Relaxed surfaces of Ta4SiC2 (Cmcm)

Miller indices refer to the conventional cell with roughly a = 3.3 Å, b = 10.4 Å, c = 11.1 Å. A slab's termination, or an adsorbate's site, needn't be the most stable one. Unless it was free, the lattice is the bulk crystal's, which may come from another functional.

A (130) slab (16 C, 8 Si and 32 Ta atoms), relaxed in RPBE:
56
Lattice="7.2271 0 0 0 11.1024 0 0 0 23.6612" pbc="T T F"
Si 6.797 8.327 7.254
Ta 2.085 8.327 7.761
Ta 4.671 6.786 7.902
Ta 4.671 9.868 7.902
C 2.528 6.211 7.966
C 2.528 10.442 7.966
C 5.42 0.724 8.332
C 5.42 4.827 8.332
Ta 0.345 5.593 8.398
Ta 0.345 11.061 8.398
Si 1.196 2.776 8.523
Ta 3.329 1.218 8.745
Ta 3.329 4.333 8.745
Ta 5.892 2.776 8.893
Si 4.528 8.327 9.886
Ta 7.067 8.327 9.937
Ta 2.445 6.778 10.217
Ta 2.445 9.875 10.217
C 0.294 6.237 10.437
C 0.294 10.416 10.437
Ta 5.332 5.627 10.651
Ta 5.332 11.027 10.651
C 3.183 0.712 10.847
C 3.183 4.839 10.847
Ta 1.048 1.257 11.106
Ta 1.048 4.294 11.106
Ta 3.679 2.776 11.277
Si 6.204 2.776 11.374
Si 2.236 8.327 12.287
Ta 4.76 8.327 12.384
Ta 0.165 6.809 12.556
Ta 0.165 9.845 12.556
C 5.257 6.264 12.814
C 5.257 10.39 12.814
Ta 3.108 0.075 13.01
Ta 3.108 5.476 13.01
C 0.919 0.686 13.224
C 0.919 4.865 13.224
Ta 5.995 1.227 13.444
Ta 5.995 4.324 13.444
Ta 1.372 2.776 13.724
Si 3.912 2.776 13.775
Ta 2.548 8.327 14.768
Ta 5.111 6.769 14.916
Ta 5.111 9.884 14.916
Si 0.016 8.327 15.138
Ta 0.868 0.041 15.264
Ta 0.868 5.51 15.264
C 3.02 6.275 15.329
C 3.02 10.378 15.329
C 5.912 0.66 15.695
C 5.912 4.891 15.695
Ta 3.769 1.235 15.759
Ta 3.769 4.317 15.759
Ta 6.355 2.776 15.901
Si 1.643 2.776 16.407

A (130) slab with N added as an adsorbate (16 C, 1 N, 8 Si and 32 Ta atoms), relaxed in RPBE with the first 32 atoms held:
57
Lattice="7.2271 0 0 0 11.1024 0 0 0 23.6612" pbc="T T F"
Si 6.797 8.327 6.004
Ta 2.085 8.327 6.511
C 2.528 6.211 6.716
Ta 4.671 6.786 6.652
Ta 4.671 9.868 6.652
C 2.528 10.442 6.716
C 5.42 0.724 7.082
C 5.42 4.827 7.082
Ta 0.345 5.593 7.148
Ta 0.345 11.061 7.148
Si 1.196 2.776 7.273
Ta 3.329 1.218 7.495
Ta 3.329 4.333 7.495
Ta 5.892 2.776 7.643
Si 4.528 8.327 8.636
Ta 7.067 8.327 8.687
Ta 2.445 6.778 8.967
Ta 2.445 9.875 8.967
C 0.294 6.237 9.187
C 0.294 10.416 9.187
Ta 5.332 5.627 9.401
Ta 5.332 11.027 9.401
C 3.183 0.712 9.597
C 3.183 4.839 9.597
Ta 1.048 1.257 9.856
Ta 1.048 4.294 9.856
Ta 3.679 2.776 10.027
Si 6.204 2.776 10.124
Si 2.236 8.327 11.037
Ta 4.76 8.327 11.134
Ta 0.165 6.809 11.306
Ta 0.165 9.845 11.306
C 5.26 6.25 11.564
C 5.26 10.404 11.564
Ta 3.1 0.062 11.748
Ta 3.1 5.489 11.748
C 0.912 0.685 11.968
C 0.912 4.866 11.968
Ta 5.98 1.25 12.207
Ta 5.98 4.301 12.207
Ta 1.357 2.776 12.451
Si 3.884 2.776 12.517
Ta 2.552 8.327 13.537
Ta 5.121 6.759 13.658
Ta 5.121 9.895 13.658
Si 0.022 8.327 13.833
Ta 0.929 0.105 14.016
Ta 0.928 5.447 14.016
C 3.036 6.286 14.098
C 3.036 10.368 14.098
C 5.99 0.629 14.359
C 5.99 4.923 14.359
Ta 3.807 1.28 14.564
Ta 3.807 4.271 14.563
Ta 6.341 2.776 14.787
Si 1.605 2.775 15.128
N 4.638 2.776 15.766

A (130) slab with H added as an adsorbate (16 C, 1 H, 8 Si and 32 Ta atoms), relaxed in RPBE with the first 28 atoms held:
57
Lattice="7.2271 0 0 0 11.1024 0 0 0 23.6612" pbc="T T F"
Si 6.797 8.327 6.004
Ta 2.085 8.327 6.511
C 2.528 6.211 6.716
Ta 4.671 6.786 6.652
Ta 4.671 9.868 6.652
C 2.528 10.442 6.716
C 5.42 0.724 7.082
C 5.42 4.827 7.082
Ta 0.345 5.593 7.148
Ta 0.345 11.061 7.148
Si 1.196 2.776 7.273
Ta 3.329 1.218 7.495
Ta 3.329 4.333 7.495
Ta 5.892 2.776 7.643
Si 4.528 8.327 8.636
Ta 7.067 8.327 8.687
Ta 2.445 6.778 8.967
Ta 2.445 9.875 8.967
C 0.294 6.237 9.187
C 0.294 10.416 9.187
Ta 5.332 5.627 9.401
Ta 5.332 11.027 9.401
C 3.183 0.712 9.597
C 3.183 4.839 9.597
Ta 1.048 1.257 9.856
Ta 1.048 4.294 9.856
Ta 3.679 2.776 10.027
Si 6.204 2.776 10.124
Si 2.237 8.327 11.041
Ta 4.758 8.327 11.13
Ta 0.163 6.809 11.303
Ta 0.163 9.845 11.303
C 5.257 6.259 11.563
C 5.257 10.395 11.563
Ta 3.108 0.085 11.759
Ta 3.108 5.467 11.759
C 0.918 0.685 11.972
C 0.918 4.866 11.972
Ta 5.995 1.233 12.199
Ta 5.995 4.318 12.199
Ta 1.378 2.776 12.446
Si 3.909 2.776 12.533
Ta 2.542 8.327 13.525
Ta 5.107 6.766 13.661
Ta 5.107 9.888 13.661
Si 0.01 8.327 13.875
Ta 0.878 0.072 14.014
Ta 0.878 5.478 14.015
C 3.017 6.279 14.069
C 3.017 10.374 14.069
C 5.923 0.647 14.433
C 5.923 4.905 14.433
Ta 3.774 1.228 14.53
Ta 3.775 4.323 14.53
Ta 6.336 2.776 14.664
Si 1.608 2.777 15.119
H 4.579 2.775 15.626

A (130) slab with H added as an adsorbate (16 C, 1 H, 8 Si and 32 Ta atoms), relaxed in RPBE with the first 28 atoms held:
57
Lattice="7.2271 0 0 0 11.1024 0 0 0 23.6612" pbc="T T F"
Si 6.797 8.327 6.004
Ta 2.085 8.327 6.511
C 2.528 6.211 6.716
Ta 4.671 6.786 6.652
Ta 4.671 9.868 6.652
C 2.528 10.442 6.716
C 5.42 0.724 7.082
C 5.42 4.827 7.082
Ta 0.345 5.593 7.148
Ta 0.345 11.061 7.148
Si 1.196 2.776 7.273
Ta 3.329 1.218 7.495
Ta 3.329 4.333 7.495
Ta 5.892 2.776 7.643
Si 4.528 8.327 8.636
Ta 7.067 8.327 8.687
Ta 2.445 6.778 8.967
Ta 2.445 9.875 8.967
C 0.294 6.237 9.187
C 0.294 10.416 9.187
Ta 5.332 5.627 9.401
Ta 5.332 11.027 9.401
C 3.183 0.712 9.597
C 3.183 4.839 9.597
Ta 1.048 1.257 9.856
Ta 1.048 4.294 9.856
Ta 3.679 2.776 10.027
Si 6.204 2.776 10.124
Si 2.245 8.327 11.056
Ta 4.765 8.327 11.136
Ta 0.162 6.809 11.305
Ta 0.162 9.844 11.305
C 5.262 6.266 11.58
C 5.262 10.388 11.58
Ta 3.117 0.081 11.758
Ta 3.117 5.471 11.758
C 0.921 0.686 11.968
C 0.921 4.865 11.968
Ta 5.998 1.238 12.186
Ta 5.998 4.313 12.186
Ta 1.37 2.776 12.473
Si 3.906 2.776 12.518
Ta 2.56 8.327 13.54
Ta 5.111 6.76 13.686
Ta 5.111 9.894 13.686
Si 0.03 8.327 13.851
Ta 0.871 0.042 13.997
Ta 0.871 5.509 13.997
C 2.998 6.23 14.053
C 2.998 10.424 14.053
C 5.917 0.673 14.433
C 5.917 4.879 14.433
Ta 3.775 1.247 14.505
Ta 3.775 4.304 14.505
H 4.314 8.327 14.566
Ta 6.378 2.776 14.658
Si 1.655 2.776 15.162
